Relaxed structures: Fm-3m Au(111) on P63mc CdSe(0001)A

9 cells of Au(111) on 4 of CdSe(0001)A, with [01-1] along [11-20]; the film is strained by −0.8% and −0.8% in the plane and +1.1% along its normal. The learned potential PET-MAD placed the film on the substrate, for up to three pairs of terminations. DFT then relaxed up to 6 Å on each side of the interface, with the rest of the substrate held and the rest of the film rigid, and the same atoms of each slab alone.

The strained slab of Fm-3m Au(111) alone (Au45), relaxed in r2SCAN+rVV10:
45
Lattice="8.6569 0 0 -4.3285 7.4971 0 0 0 23.04" pbc="T T F"
Au 0.918 0.375 6.726
Au 3.804 0.375 6.726
Au 6.689 0.375 6.726
Au -0.525 2.874 6.726
Au 2.361 2.874 6.726
Au 5.247 2.874 6.726
Au -1.968 5.373 6.726
Au 0.918 5.373 6.726
Au 3.804 5.373 6.726
Au -0.514 1.202 9.141
Au 2.372 1.202 9.141
Au 5.257 1.202 9.141
Au -1.957 3.701 9.141
Au 0.929 3.701 9.141
Au 3.814 3.701 9.141
Au -3.4 6.201 9.141
Au -0.514 6.2 9.141
Au 2.371 6.2 9.141
Au 0.968 2.015 11.523
Au 3.853 2.015 11.523
Au 6.739 2.015 11.523
Au -0.475 4.514 11.523
Au 2.41 4.514 11.523
Au 5.296 4.514 11.523
Au -1.918 7.013 11.523
Au 0.968 7.013 11.523
Au 3.853 7.013 11.523
Au 0.971 0.347 13.923
Au 3.857 0.347 13.923
Au 6.743 0.347 13.923
Au -0.471 2.846 13.923
Au 2.414 2.846 13.923
Au 5.3 2.846 13.923
Au -1.914 5.345 13.923
Au 0.971 5.345 13.923
Au 3.857 5.345 13.923
Au -0.472 1.182 16.383
Au 2.414 1.182 16.383
Au 5.299 1.182 16.383
Au -1.915 3.681 16.383
Au 0.971 3.681 16.383
Au 3.857 3.681 16.383
Au -3.357 6.18 16.383
Au -0.472 6.18 16.383
Au 2.414 6.18 16.383

The interface (Au45Cd28Se28), relaxed in r2SCAN+rVV10:
101
Lattice="8.6569 0 0 -4.3285 7.4971 0 0 0 48" pbc="T T F"
Se 2.164 1.189 6.629
Se -0.056 5.033 6.632
Se 4.388 5.036 6.634
Cd 0.44 2.755 7.713
Cd 3.894 2.754 7.708
Cd 2.164 5.75 7.706
Cd -2.161 6.254 7.718
Se -0.002 2.505 10.306
Se 4.327 2.504 10.304
Se 2.164 6.253 10.302
Se -2.165 6.254 10.376
Cd 2.163 1.253 11.196
Cd 6.491 1.254 11.189
Cd -0.002 5.006 11.195
Cd 4.331 5.004 11.195
Se 2.164 1.25 13.845
Se 6.493 1.25 13.845
Se 0 4.998 13.845
Se 4.329 4.998 13.845
Cd 0 2.499 14.717
Cd 4.329 2.499 14.717
Cd -2.164 6.248 14.717
Cd 2.164 6.248 14.717
Se 0 2.499 17.369
Se 4.329 2.499 17.369
Se -2.164 6.248 17.369
Se 2.164 6.248 17.369
Cd 2.164 1.25 18.241
Cd 6.493 1.25 18.241
Cd 0 4.998 18.241
Cd 4.329 4.998 18.241
Se 2.164 1.25 20.893
Se 6.493 1.25 20.893
Se 0 4.998 20.893
Se 4.329 4.998 20.893
Cd 0 2.499 21.765
Cd 4.329 2.499 21.765
Cd -2.164 6.248 21.765
Cd 2.164 6.248 21.765
Se 0 2.499 24.418
Se 4.329 2.499 24.418
Se -2.164 6.248 24.418
Se 2.164 6.248 24.418
Cd 2.177 1.242 25.264
Cd 6.475 1.23 25.281
Cd 0.008 5.022 25.276
Cd 4.314 5.006 25.349
Se 6.387 1.134 27.907
Se 2.167 1.268 27.939
Se 0.074 5.194 27.899
Se 4.275 5.032 27.996
Cd -0.036 2.553 28.391
Cd -2.211 6.345 29.016
Cd 4.24 2.501 29.055
Cd 2.214 6.252 29.204
Se -1.936 3.659 30.029
Au 0.935 0.34 31.544
Au 3.812 0.357 31.517
Au 2.388 2.857 31.541
Au 6.689 0.33 31.641
Au 0.942 5.374 31.644
Au 3.777 5.375 31.633
Au -0.357 2.764 31.756
Au 5.135 2.78 31.797
Au -1.954 5.497 31.778
Au 2.454 1.144 34.043
Au -0.435 1.142 34.081
Au 5.323 1.133 34.098
Au 1.01 3.646 34.08
Au -1.889 3.652 34.052
Au 3.864 3.664 34.102
Au -3.35 6.159 34.096
Au -0.435 6.161 34.092
Au 2.436 6.152 34.097
Au 1.059 1.95 36.452
Au 3.945 1.95 36.452
Au 6.83 1.95 36.452
Au -0.384 4.449 36.452
Au 2.502 4.449 36.452
Au 5.388 4.449 36.452
Au -1.827 6.948 36.452
Au 1.059 6.948 36.452
Au 3.945 6.948 36.452
Au 1.063 0.282 38.852
Au 3.949 0.282 38.852
Au 6.834 0.282 38.852
Au -0.38 2.781 38.852
Au 2.506 2.781 38.852
Au 5.391 2.781 38.852
Au -1.823 5.28 38.852
Au 1.063 5.28 38.852
Au 3.949 5.28 38.852
Au -0.381 1.117 41.312
Au 2.505 1.117 41.312
Au 5.391 1.117 41.312
Au -1.823 3.616 41.312
Au 1.062 3.616 41.312
Au 3.948 3.616 41.312
Au -3.266 6.115 41.312
Au -0.38 6.115 41.312
Au 2.505 6.115 41.312
